Relaxed point defects in ZnMg3S4 (Pmn21)

Each is one defect in a periodic cell, named by the atoms that it adds and removes. Nearby atoms may have rearranged, and its site needn't be the most stable one. Unless it was free, the lattice is the bulk crystal's, which may come from another functional.

One Mg vacancy (Mg59S80Zn20, charge -2), relaxed in r2SCAN+rVV10:
159
Lattice="-15.8424 0 0 -7.9212 -6.8581 12.7921 -7.9212 13.7161 6.396" pbc="T T T"
S -15.842 1.167 2.357
S -7.921 1.17 2.351
S -11.892 1.061 2.45
S -3.949 1.061 2.45
S -17.86 4.62 2.482
S -13.824 4.619 2.481
S -9.932 4.608 2.453
S -5.909 4.608 2.453
Mg -15.842 -1.093 3.196
Zn -11.885 -1.144 3.199
Mg -7.921 -1.113 3.172
Zn -3.956 -1.143 3.2
Mg -9.92 2.29 3.183
Mg -5.921 2.289 3.183
Mg -17.818 2.364 3.181
Mg -13.866 2.363 3.181
Zn -11.946 5.656 3.176
Zn -3.896 5.656 3.176
Mg -7.921 5.753 3.192
S -11.884 -1.182 5.545
S -3.959 -1.182 5.545
S -19.824 5.683 5.548
S -11.861 5.683 5.548
S -15.842 -1.065 5.648
S -7.922 -1.073 5.621
S -17.776 2.252 5.649
S -13.909 2.252 5.648
S -9.847 2.251 5.636
S -5.996 2.251 5.636
S -15.843 5.808 5.64
S -7.922 5.8 5.644
S -21.838 9.121 5.649
S -9.848 9.121 5.649
S -17.768 9.127 5.655
S -13.918 9.127 5.656
Mg -17.765 4.626 6.326
Mg -13.921 4.626 6.326
Mg -17.812 -2.278 6.401
Mg -13.873 -2.278 6.401
Mg -9.893 -2.283 6.387
Mg -5.95 -2.283 6.387
Mg -19.794 1.114 6.374
Mg -11.891 1.114 6.374
Zn -7.922 1.146 6.39
Zn -15.843 1.175 6.391
Mg -9.899 4.583 6.388
Mg -5.945 4.583 6.388
Zn -15.844 7.93 6.387
Mg -19.784 7.958 6.364
Mg -11.902 7.958 6.364
Zn -7.921 8.01 6.404
Mg -21.796 11.444 6.398
Mg -17.82 11.431 6.384
Mg -13.865 11.431 6.384
Mg -9.889 11.444 6.398
S -15.842 1.163 8.746
S -7.921 1.165 8.725
S -21.729 -2.265 8.824
S -17.877 -2.269 8.847
S -13.807 -2.27 8.846
S -9.955 -2.265 8.825
S -19.805 1.049 8.823
S -11.879 1.049 8.823
S -21.737 4.59 8.84
S -17.896 4.585 8.821
S -13.789 4.585 8.821
S -9.948 4.59 8.841
S -19.81 7.915 8.832
S -11.875 7.914 8.832
S -23.764 8.019 8.755
S -15.842 8.057 8.762
S -21.735 11.453 8.849
S -17.882 11.458 8.842
S -13.802 11.458 8.842
S -9.95 11.453 8.849
Mg -15.842 5.743 9.493
Mg -21.782 -4.579 9.604
Mg -17.832 -4.595 9.604
Mg -13.852 -4.596 9.603
Mg -9.902 -4.579 9.605
Zn -19.813 -1.158 9.617
Zn -11.871 -1.158 9.617
Mg -15.842 -1.113 9.591
Mg -7.921 -1.114 9.594
Mg -21.775 2.263 9.596
Mg -17.838 2.276 9.581
Mg -13.847 2.276 9.581
Mg -9.909 2.263 9.596
Mg -23.763 5.732 9.592
Zn -19.8 5.691 9.592
Zn -11.885 5.691 9.591
Mg -21.773 9.127 9.592
Mg -17.835 9.129 9.583
Mg -13.849 9.128 9.583
Mg -9.912 9.128 9.592
S -19.817 -1.181 11.943
S -11.869 -1.181 11.943
S -19.808 5.68 11.943
S -11.877 5.68 11.942
S -21.844 -4.577 12.038
S -13.911 -4.599 12.05
S -9.841 -4.577 12.038
S -23.764 -1.052 11.999
S -15.842 -1.068 12.035
S -17.775 2.246 12.033
S -13.911 2.246 12.033
S -21.836 2.252 12.024
S -9.849 2.252 12.025
S -23.764 5.778 12.043
S -15.843 5.788 11.983
S -25.689 9.109 12.045
S -21.838 9.109 12.045
S -17.777 9.108 12.037
S -13.909 9.108 12.037
S -17.774 -4.599 12.05
Zn -23.764 -5.681 12.819
Mg -19.827 -5.728 12.798
Zn -15.842 -5.708 12.802
Mg -11.858 -5.728 12.798
Mg -17.828 -2.267 12.809
Mg -13.857 -2.267 12.809
Mg -19.822 1.1 12.802
Zn -15.843 1.147 12.799
Mg -11.864 1.1 12.802
Mg -25.739 4.55 12.811
Mg -21.789 4.549 12.811
Mg -17.807 4.574 12.772
Mg -13.878 4.574 12.772
Zn -23.764 7.989 12.805
Mg -19.804 7.955 12.788
Zn -15.843 7.99 12.779
Mg -11.881 7.955 12.788
Mg -21.828 -2.242 12.902
Mg -9.857 -2.242 12.903
Zn -23.764 1.138 12.902
S -15.842 1.18 15.143
S -23.764 8.008 15.149
S -15.842 8.023 15.125
S -23.763 1.096 15.151
S -19.785 1.06 15.239
S -11.899 1.06 15.239
S -17.871 4.607 15.228
S -13.814 4.607 15.228
S -27.73 7.917 15.235
S -19.797 7.917 15.236
S -25.809 4.569 15.256
S -21.718 4.568 15.256
Mg -25.685 2.18 15.976
Mg -21.842 2.18 15.977
Mg -17.843 2.274 15.987
Mg -13.842 2.274 15.987
Zn -27.718 5.69 15.999
Mg -23.764 5.703 15.976
Zn -19.809 5.689 15.999
Mg -15.842 5.747 15.985
S -27.735 5.701 18.344
S -19.793 5.701 18.344
S -23.764 5.797 18.431
S -15.843 5.808 18.432

One Zn vacancy (Mg60S80Zn19, charge -2), relaxed in r2SCAN+rVV10:
159
Lattice="-15.8424 0 0 -7.9212 -6.8581 12.7921 -7.9212 13.7161 6.396" pbc="T T T"
S -15.841 1.184 2.342
S -7.921 1.178 2.361
S -9.948 4.611 2.445
S -5.894 4.61 2.445
S -11.87 1.065 2.451
S -3.97 1.065 2.451
S -17.889 4.61 2.451
S -13.795 4.611 2.451
Mg -15.841 -1.022 3.14
Zn -11.896 -1.142 3.197
Mg -7.92 -1.105 3.189
Zn -3.945 -1.142 3.197
Mg -17.767 2.239 3.152
Mg -13.915 2.241 3.152
Mg -9.918 2.28 3.196
Mg -5.923 2.279 3.195
Mg -15.843 5.732 3.162
Zn -11.888 5.709 3.197
Zn -3.954 5.709 3.197
Mg -7.92 5.761 3.191
S -19.808 5.689 5.549
S -11.877 5.691 5.549
S -11.877 -1.174 5.552
S -3.965 -1.176 5.552
S -15.841 -1.081 5.637
S -7.921 -1.063 5.638
S -17.78 2.258 5.644
S -13.901 2.26 5.645
S -15.842 5.791 5.625
S -7.921 5.805 5.643
S -17.765 9.117 5.645
S -13.921 9.117 5.645
S -9.84 2.26 5.651
S -6 2.259 5.65
S -21.82 9.11 5.656
S -9.864 9.111 5.657
Mg -17.811 -2.276 6.393
Mg -13.871 -2.276 6.394
Mg -9.892 -2.281 6.403
Mg -5.95 -2.282 6.403
Mg -19.8 1.109 6.379
Zn -15.839 1.146 6.361
Mg -11.882 1.11 6.38
Zn -7.92 1.145 6.416
Mg -17.816 4.573 6.374
Mg -13.868 4.574 6.376
Mg -9.89 4.585 6.394
Mg -5.953 4.584 6.394
Mg -19.8 7.97 6.389
Zn -15.843 7.999 6.392
Mg -11.884 7.971 6.39
Zn -7.921 8.038 6.397
Mg -17.824 11.449 6.399
Mg -13.862 11.449 6.399
Mg -21.858 11.483 6.377
Mg -9.826 11.483 6.377
S -15.841 1.163 8.729
S -23.763 8.025 8.747
S -15.842 8.027 8.736
S -21.732 -2.262 8.837
S -17.88 -2.261 8.846
S -13.803 -2.261 8.847
S -9.951 -2.262 8.837
S -19.805 1.055 8.833
S -11.878 1.056 8.834
S -7.921 1.158 8.761
S -21.733 4.595 8.844
S -17.875 4.594 8.829
S -13.809 4.595 8.831
S -9.95 4.596 8.845
S -19.806 7.913 8.84
S -11.877 7.914 8.84
S -21.726 11.454 8.847
S -17.872 11.458 8.848
S -13.81 11.458 8.847
S -9.956 11.454 8.848
Mg -17.854 -4.587 9.613
Mg -13.829 -4.587 9.613
Zn -19.819 -1.165 9.618
Zn -11.864 -1.165 9.619
Mg -15.842 -1.116 9.582
Mg -7.921 -1.136 9.613
Mg -21.771 2.266 9.596
Mg -17.829 2.266 9.578
Mg -13.855 2.266 9.578
Mg -9.912 2.268 9.597
Zn -19.799 5.699 9.598
Mg -15.843 5.745 9.571
Zn -11.884 5.7 9.598
Mg -23.762 5.751 9.592
Mg -21.778 9.148 9.591
Mg -17.832 9.135 9.588
Mg -13.852 9.134 9.588
Mg -9.906 9.149 9.592
Mg -21.781 -4.588 9.693
Mg -9.903 -4.588 9.693
S -19.803 5.685 11.938
S -11.882 5.686 11.938
S -21.792 -4.575 12.047
S -9.894 -4.575 12.047
S -19.8 -1.131 11.954
S -15.843 -1.071 12.036
S -11.886 -1.131 11.955
S -21.84 2.268 12.043
S -17.763 2.269 12.028
S -13.922 2.269 12.028
S -9.846 2.269 12.044
S -23.763 5.801 12.041
S -15.843 5.808 12.012
S -25.692 9.108 12.044
S -21.835 9.108 12.043
S -17.765 9.115 12.028
S -13.92 9.114 12.028
S -17.762 -4.61 12.053
S -13.923 -4.61 12.053
S -23.764 -1.061 12.054
Mg -19.866 -5.715 12.771
Zn -15.842 -5.699 12.803
Mg -11.819 -5.716 12.771
Mg -21.78 -2.34 12.772
Mg -17.832 -2.285 12.782
Mg -13.854 -2.285 12.782
Mg -9.906 -2.34 12.772
Zn -23.764 1.132 12.801
Mg -19.798 1.132 12.792
Zn -15.842 1.144 12.792
Mg -11.888 1.133 12.793
Mg -25.736 4.589 12.803
Mg -21.791 4.588 12.803
Mg -17.804 4.592 12.79
Mg -13.881 4.593 12.79
Zn -23.763 8.018 12.819
Mg -19.794 7.97 12.787
Zn -15.843 8.014 12.837
Mg -11.891 7.971 12.787
S -23.764 1.179 15.149
S -15.843 1.183 15.136
S -15.842 8.037 15.142
S -19.787 1.08 15.241
S -11.898 1.081 15.241
S -25.798 4.61 15.246
S -21.728 4.609 15.246
S -17.869 4.614 15.222
S -13.815 4.615 15.222
S -27.731 7.919 15.22
S -19.794 7.918 15.219
S -23.763 8.044 15.158
Mg -25.758 2.283 15.989
Mg -21.769 2.282 15.989
Mg -17.821 2.308 16.007
Mg -13.865 2.308 16.006
Zn -27.745 5.718 16.019
Zn -19.781 5.717 16.019
Mg -23.763 5.757 15.991
Mg -15.842 5.77 16.086
S -27.723 5.684 18.349
S -19.804 5.683 18.349
S -23.764 5.793 18.438
S -15.842 5.784 18.442
